Relaxed surfaces of Cs2AgGaBr6 (Fm-3m)

Miller indices refer to the conventional cell with roughly a = 10.7 Å. A slab's termination, or an adsorbate's site, needn't be the most stable one. Unless it was free, the lattice is the bulk crystal's, which may come from another functional.

A (311) slab (4 Ag, 24 Br, 8 Cs and 4 Ga atoms), relaxed in r2SCAN+rVV10 with the first 14 atoms held:
40
Lattice="7.5863 0 0 -3.7931 12.5804 0 0 0 29.3192" pbc="T T F"
Br 3.793 11.489 12.968
Br 1.809 5.226 13.117
Br 5.777 5.226 13.117
Cs 0 11.437 13.079
Ga 0 6.862 13.888
Cs 0 2.287 14.697
Br -1.809 8.499 14.66
Br 1.809 8.499 14.66
Br 3.793 2.235 14.809
Ag 3.793 10.293 15.506
Br 0 5.771 16.203
Cs 3.793 5.718 16.314
Br -1.809 12.088 16.351
Br 1.809 12.088 16.351
Br 0.241 1.92 8.009
Br -1.907 7.755 8.099
Cs 3.959 1.251 8.174
Ag -0.238 9.351 8.915
Br 3.587 4.725 9.003
Br 1.527 10.923 9.625
Br -2.457 11.409 9.567
Cs -0.146 5.083 9.678
Ga 0.399 0.88 10.164
Br 6.02 1.71 11.192
Cs 3.732 8.319 11.189
Br 2.146 1.886 11.447
Ag 3.84 4.311 11.498
Br -0.024 8.012 11.668
Ga 3.81 1.143 17.108
Cs -0.086 9.229 17.718
Br 5.754 2.823 17.944
Br 2.09 2.855 17.988
Br 3.638 9.023 18.165
Ag 0.079 4.59 18.635
Cs 0.032 0.077 19.37
Br 3.836 0.052 19.391
Br 5.088 5.989 19.899
Br 1.292 6.635 20.088
Ga 3.461 7.633 20.113
Br 3.64 9.043 21.916

A (211) slab (5 Ag, 30 Br, 10 Cs and 5 Ga atoms), relaxed in r2SCAN+rVV10 with the first 14 atoms held:
50
Lattice="7.5863 0 0 0 18.5825 0 0 0 27.229" pbc="T T F"
Br 1.984 1.477 12.469
Br 5.602 1.477 12.469
Br 1.809 10.911 12.57
Br 5.777 10.911 12.57
Br 3.793 17.105 13.514
Ag 0 3.097 13.615
Cs 0 7.743 13.615
Ga 0 12.388 13.615
Cs 0 17.034 13.615
Br 3.793 7.671 13.715
Br 1.809 13.866 14.659
Br 5.777 13.866 14.659
Br 1.984 4.717 14.76
Br 5.602 4.717 14.76
Br 6.102 5.325 7.905
Br 2.139 4.334 8.019
Br 3.195 11.63 8.912
Ga 0.501 5.658 9.02
Cs 7.145 10.678 9.131
Cs 0.062 1.556 9.314
Br 1.535 7.718 9.41
Br 3.957 1.558 9.463
Br 2.319 17.248 9.835
Br 5.681 17.099 10.274
Br 5.435 7.886 10.549
Ag 0.4 15.853 10.49
Ag 3.706 9.757 10.586
Cs 3.932 4.744 11.344
Br 0.149 4.777 11.259
Br 7.436 13.558 11.27
Ga 3.889 0.007 11.432
Cs 3.752 13.965 11.542
Cs 3.834 10.811 15.686
Ga 3.697 6.188 15.797
Cs 3.655 1.45 15.884
Br 7.438 1.418 15.97
Br 0.152 11.219 15.959
Ag 3.88 15.019 16.641
Ag 7.184 8.925 16.738
Br 2.151 16.891 16.679
Br 1.904 7.678 16.953
Br 5.267 7.528 17.395
Br 3.629 4.636 17.767
Br 6.051 17.059 17.816
Cs 7.525 4.637 17.916
Cs 0.441 14.099 18.097
Ga 7.085 0.536 18.208
Br 4.391 13.147 18.316
Br 5.446 1.859 19.209
Br 1.483 0.868 19.324

A (311) slab (4 Ag, 24 Br, 8 Cs and 4 Ga atoms), relaxed in r2SCAN+rVV10 with the first 15 atoms held:
40
Lattice="7.5863 0 0 -3.7931 12.5804 0 0 0 28.6222" pbc="T T F"
Br 3.793 4.627 12.122
Cs 0 4.575 12.233
Br -1.984 10.944 12.271
Br 1.984 10.944 12.271
Ga 0 0 13.042
Br 1.809 1.637 13.814
Br 5.777 1.637 13.814
Cs 3.793 8.006 13.851
Br 0 7.953 13.963
Ag 3.793 3.431 14.66
Br 3.793 11.489 15.357
Br 1.809 5.226 15.506
Br 5.777 5.226 15.506
Cs 0 11.437 15.468
Ga 0 6.862 16.277
Br 2.187 4.265 8.49
Br 5.399 4.265 8.49
Br 0 10.371 9.024
Cs 3.793 10.2 9.147
Ag 0 3.206 9.234
Ga 3.793 5.627 9.937
Br -2.008 7.27 10.267
Br 2.008 7.27 10.267
Br 0 0.978 10.531
Cs 3.793 1.032 10.692
Ag 0 9.111 11.364
Br -1.811 8.449 16.98
Br 1.811 8.449 16.98
Br 3.793 2.217 17.097
Cs 0 2.203 17.264
Br 0 5.702 18.535
Cs 3.793 5.658 18.694
Br -1.679 12.017 18.786
Br 1.679 12.017 18.786
Ga 3.793 1.352 19.391
Ag 3.793 10.639 19.56
Cs 0 8.975 20.136
Br 2.015 2.564 20.401
Br 5.571 2.564 20.401
Br 3.793 8.489 20.865

A (210) slab (5 Ag, 30 Br, 10 Cs and 5 Ga atoms), relaxed in r2SCAN+rVV10 with the first 16 atoms held:
50
Lattice="10.7286 0 0 -5.3643 11.995 0 0 0 28.2645" pbc="T T F"
Br 5.364 10.851 12.878
Ag 0 4.798 12.988
Br 2.806 4.798 12.988
Ga 5.364 4.798 12.988
Br 7.923 4.798 12.988
Br 0 10.74 13.098
Br 5.364 7.087 14.132
Cs 2.682 1.199 14.187
Cs 8.046 1.199 14.187
Br 0 7.307 14.243
Br 5.364 3.654 15.277
Br -2.559 9.596 15.387
Ga 0 9.596 15.387
Br 2.559 9.596 15.387
Ag 5.364 9.596 15.387
Br 0 3.543 15.497
Br -1.983 6.671 7.396
Br 1.983 6.671 7.396
Br 0 1.479 8.401
Ga 0 7.287 8.423
Br 5.364 10.197 8.797
Br 0 9.559 8.989
Cs 2.56 3.517 9.602
Cs 8.169 3.517 9.602
Ag 5.364 7.933 9.601
Br 5.364 5.638 10.366
Ga 0 0.129 10.531
Br 0 6.108 10.518
Br -2.717 11.982 10.549
Br 2.717 11.982 10.549
Ag 0 11.951 10.663
Br 5.364 2.507 11.734
Br 0 2.253 11.876
Cs -2.63 8.477 12.006
Cs 2.63 8.477 12.006
Br 5.364 11.978 16.394
Br 5.364 0.061 16.652
Cs 2.688 5.833 16.882
Cs 8.041 5.833 16.882
Br 0 8.577 17.682
Ag 5.364 2.353 17.837
Br 5.364 8.266 17.804
Br 2.169 2.324 18.111
Br 8.559 2.324 18.111
Cs -2.957 10.766 18.737
Cs 2.957 10.766 18.737
Ga 0 2.622 19.056
Br 5.364 4.487 19.095
Br 0 4.874 19.676
Br 0 0.986 20.765

A (111) slab (6 Ag, 36 Br, 12 Cs and 6 Ga atoms), relaxed in r2SCAN+rVV10 with the first 38 atoms held:
60
Lattice="7.5863 0 0 0 13.1398 0 0 0 34.9625" pbc="T T F"
Br 1.809 1.045 12.764
Br 5.777 1.045 12.764
Cs 0 4.38 12.836
Br 3.793 4.481 12.764
Br 1.984 7.614 12.764
Br 5.602 7.614 12.764
Cs 3.793 10.95 12.836
Br 0 11.051 12.764
Ag 3.793 2.19 14.384
Ag 0 8.76 14.384
Cs 0 0 15.933
Cs 3.793 6.57 15.933
Br 1.809 3.335 16.004
Br 5.777 3.335 16.004
Br 0 6.469 16.004
Br 1.984 9.905 16.004
Br 5.602 9.905 16.004
Br 3.793 13.039 16.004
Ga 0 4.38 17.481
Ga 3.793 10.95 17.481
Cs 3.793 2.19 19.03
Br 0 2.291 18.959
Br 1.809 5.425 18.959
Br 5.777 5.425 18.959
Cs 0 8.76 19.03
Br 3.793 8.861 18.959
Br 1.984 11.994 18.959
Br 5.602 11.994 18.959
Ag 0 0 20.578
Ag 3.793 6.57 20.578
Cs 0 4.38 22.127
Cs 3.793 10.95 22.127
Br 1.984 1.145 22.198
Br 5.602 1.145 22.198
Br 3.793 4.279 22.198
Br 1.809 7.715 22.198
Br 5.777 7.715 22.198
Br 0 10.849 22.198
Br 0 1.753 9.37
Ag 0 4.241 9.569
Br 2.098 5.695 9.573
Br 5.488 5.695 9.573
Cs 0 8.83 9.837
Cs 3.793 2.084 9.902
Br 3.793 8.748 9.884
Br 1.848 12.009 9.86
Br 5.739 12.009 9.86
Ga 0 12.966 11.158
Ga 3.793 6.723 11.252
Ga 3.793 2.037 23.71
Ga 0 8.934 23.805
Br 3.793 0.012 25.079
Cs 3.793 6.676 25.061
Br 1.848 9.89 25.103
Br 5.739 9.89 25.103
Cs 0 13.07 25.125
Br 2.098 3.065 25.389
Br 5.488 3.065 25.389
Ag 0 4.519 25.393
Br 0 7.007 25.592

A (100) slab (9 Ag, 54 Br, 18 Cs and 9 Ga atoms), relaxed in r2SCAN+rVV10 with the first 30 atoms held:
90
Lattice="10.7286 0 0 5.3643 16.0929 0 0 0 29.9142" pbc="T T F"
Br 5.364 0 13.554
Br 10.729 5.364 13.554
Br 5.364 10.729 13.554
Cs 2.682 2.682 13.678
Cs 8.046 2.682 13.678
Cs 2.682 8.046 13.678
Cs 8.046 8.046 13.678
Cs 8.046 13.411 13.678
Cs 13.411 13.411 13.678
Br 0 0 13.801
Br 5.364 5.364 13.801
Br 10.729 10.729 13.801
Ga 0 0 16.36
Br 2.559 0 16.36
Ag 5.364 0 16.36
Br 8.17 0 16.36
Br 10.729 2.559 16.36
Br 5.364 2.806 16.36
Br 2.806 5.364 16.36
Ga 5.364 5.364 16.36
Br 7.923 5.364 16.36
Ag 10.729 5.364 16.36
Br 5.364 7.923 16.36
Br 10.729 8.17 16.36
Ag 5.364 10.729 16.36
Br 8.17 10.729 16.36
Ga 10.729 10.729 16.36
Br 13.287 10.729 16.36
Br 10.729 13.287 16.36
Br 5.364 13.534 16.36
Br 10.728 10.729 8
Br 5.364 16.089 8.036
Br 5.364 5.366 8.05
Br 10.729 5.369 8.428
Br 5.364 10.73 8.417
Br 10.728 16.086 8.424
Cs 2.681 2.682 8.559
Cs 8.047 2.682 8.559
Cs 8.049 8.046 8.553
Cs 13.408 8.046 8.553
Cs 8.048 13.411 8.551
Cs 13.409 13.411 8.551
Ag 0 0.002 10.727
Ag 5.364 5.363 10.744
Ag 10.729 10.728 10.686
Br 5.364 2.551 11.027
Br 10.728 2.808 11.029
Br 2.555 5.369 11.03
Br 8.173 5.369 11.029
Ga 10.728 5.366 10.996
Br 10.729 7.93 11.033
Br 5.364 8.179 11.027
Ga 5.364 10.729 10.979
Br 7.922 10.731 11.03
Br 13.535 10.731 11.03
Br 5.364 13.282 11.029
Br 10.729 13.527 11.032
Br 8.172 16.086 11.03
Ga 10.729 16.089 10.99
Br 13.285 16.086 11.03
Br 5.341 5.341 18.831
Cs 8.137 13.542 18.826
Cs 2.747 8.066 18.919
Br 10.764 10.727 18.919
Br 5.374 16.057 18.879
Cs 13.444 13.444 19.062
Cs 7.852 7.899 19.16
Cs 8.075 2.739 19.341
Br 10.81 5.558 19.285
Br 10.716 16.068 19.261
Br 5.664 10.96 19.35
Cs 2.683 2.731 19.57
Ag 9.536 10.595 21.306
Br 4.916 7.989 21.597
Ga 10.773 15.49 21.619
Ga 10.8 6.117 21.658
Ga 5.602 11.322 21.718
Br 10.704 13.087 21.722
Ag 5.222 5.54 21.784
Ag 5.398 15.847 21.768
Br 10.579 2.218 21.899
Br 5.556 3.103 21.871
Br 11.205 8.481 21.859
Br 6.48 13.539 22.069
Br 12.946 15.981 22.238
Br 8.623 5.694 22.275
Br 14.148 11.349 22.387
Br 3.461 0.187 22.533
Br 1.978 5.18 22.523
Br 7.405 10.179 22.744
